Relaxed surfaces of TiNbAlC (P63mc)

Miller indices refer to the conventional cell with roughly a = 3.1 Å, c = 13.9 Å. A slab's termination, or an adsorbate's site, needn't be the most stable one. Unless it was free, the lattice is the bulk crystal's, which may come from another functional.

A (0001) slab (2 Al, 2 C, 2 Nb and 2 Ti atoms), relaxed in r2SCAN with the first 3 atoms held:
8
Lattice="3.0689 0 0 -1.5345 2.6578 0 0 0 26.41" pbc="T T F"
C 0 0 10.943
Ti 0 1.772 12.075
Al 1.534 0.886 14.335
Al 0 1.772 7.416
Nb 1.534 0.886 9.644
Nb 0 1.772 16.608
C 0 0 17.917
Ti 1.534 0.886 19.003

A (10-10) slab (8 Al, 8 C, 8 Nb and 8 Ti atoms), relaxed in r2SCAN:
32
Lattice="3.0689 0 0 0 13.8907 0 0 0 26.2969" pbc="T T F"
Al 1.534 10.369 7.741
Ti 0 8.071 8.428
Nb 0 12.657 8.427
C 1.534 0.113 9.072
C 1.534 6.842 9.076
Ti 0 1.152 10.041
Nb 0 5.701 10.069
Al 0 10.33 10.15
Ti 1.534 8.083 10.94
Nb 1.534 12.615 10.921
Al 1.534 3.422 10.991
C 0 0.03 11.807
C 0 6.934 11.82
Ti 1.534 1.136 12.715
Nb 1.534 5.678 12.747
Al 1.534 10.347 12.714
Al 0 3.401 13.583
Ti 0 8.081 13.582
Nb 0 12.624 13.55
C 1.534 6.975 14.49
C 1.534 13.879 14.477
Al 0 10.368 15.306
Ti 0 1.137 15.357
Nb 0 5.67 15.376
Al 1.534 3.384 16.147
Nb 1.534 12.647 16.228
Ti 1.534 8.097 16.256
C 0 7.058 17.225
C 0 13.788 17.221
Ti 1.534 1.126 17.869
Nb 1.534 5.712 17.87
Al 0 3.424 18.556

A (10-11) slab (8 Al, 8 C, 8 Nb and 8 Ti atoms), relaxed in r2SCAN with the first 13 atoms held:
32
Lattice="3.0689 0 0 1.5345 14.1427 0 0 0 26.101" pbc="T T F"
C 3.069 12.659 11.112
Al 1.534 9.003 11.315
Ti 3.069 6.616 11.76
Ti 1.534 13.604 12.195
C 1.534 5.338 12.418
Nb 3.069 11.062 12.611
Nb 3.069 3.907 13.046
Al 1.534 1.515 13.49
C 1.534 12.16 13.723
Al 3.069 8.504 13.925
Ti 1.534 6.117 14.371
Ti 3.069 13.105 14.806
C 3.069 4.839 15.028
Nb 3.069 12.054 7.616
C 1.534 13.243 8.42
Al 3.069 9.387 8.837
Ti 1.534 7.075 9.271
Ti 3.069 14.091 9.573
C 3.069 5.748 9.697
Nb 1.534 11.555 9.993
Nb 1.534 4.444 10.453
Al 3.069 2.022 10.914
Nb 1.534 10.63 15.292
Nb 1.534 3.407 15.653
Al 3.069 1.026 16.003
Al 1.534 8.002 16.35
C 3.069 11.632 16.428
Ti 3.069 5.622 16.971
Ti 1.534 12.679 17.318
C 1.534 4.431 17.736
Nb 3.069 2.996 18.12
Al 1.534 0.644 18.408

A (20-21) slab (16 Al, 16 C, 16 Nb and 16 Ti atoms), relaxed in r2SCAN with the first 28 atoms held:
64
Lattice="3.0689 0 0 1.5345 27.9082 0 0 0 27.1312" pbc="T T F"
Nb 1.534 25.967 11.359
Al 1.534 9.715 11.584
C 3.069 20.25 11.702
Al 3.069 2.717 11.804
Ti 1.534 14.379 12.03
Ti 3.069 7.38 12.25
C 3.069 27.164 12.363
Nb 1.534 18.885 12.461
Nb 3.069 11.886 12.681
Al 1.534 23.543 12.907
C 1.534 6.17 13.024
Al 3.069 16.545 13.127
Ti 3.069 0.298 13.353
Ti 3.069 21.208 13.573
C 1.534 13.084 13.686
Nb 3.069 4.804 13.784
Nb 3.069 25.714 14.004
Al 3.069 9.462 14.229
C 1.534 19.997 14.347
Al 1.534 2.464 14.45
Ti 3.069 14.125 14.675
Ti 1.534 7.127 14.896
C 1.534 26.911 15.009
Nb 3.069 18.631 15.107
Nb 1.534 11.633 15.327
Al 3.069 23.29 15.552
C 3.069 5.917 15.67
Al 1.534 16.292 15.773
Nb 3.069 12.414 7.622
Al 1.534 24.035 7.945
C 1.534 13.672 8.311
Ti 3.069 21.696 8.425
Nb 3.069 26.235 8.867
C 1.534 20.409 8.952
Al 3.069 9.87 9.086
Ti 3.069 14.623 9.379
C 1.534 27.508 9.64
Ti 1.534 7.606 9.729
Nb 3.069 19.181 9.829
Nb 1.534 12.139 10.035
C 3.069 6.324 10.279
Al 3.069 23.773 10.351
Al 1.534 16.81 10.521
Ti 1.534 0.544 10.698
Ti 1.534 21.466 10.929
C 3.069 13.345 11.049
Nb 1.534 5.095 11.151
Ti 1.534 0.049 15.997
Ti 1.534 20.948 16.227
Nb 1.534 4.541 16.423
C 3.069 12.748 16.388
Nb 1.534 25.504 16.644
Al 1.534 9.176 16.702
Al 3.069 2.199 17.002
C 3.069 19.822 17.088
Ti 1.534 13.864 17.192
Ti 3.069 6.855 17.539
Nb 1.534 18.434 17.625
C 3.069 26.547 17.738
Al 3.069 16.088 18.144
C 1.534 5.737 18.41
Ti 1.534 27.705 18.506
Nb 3.069 4.339 18.918
Al 1.534 2.005 19.416
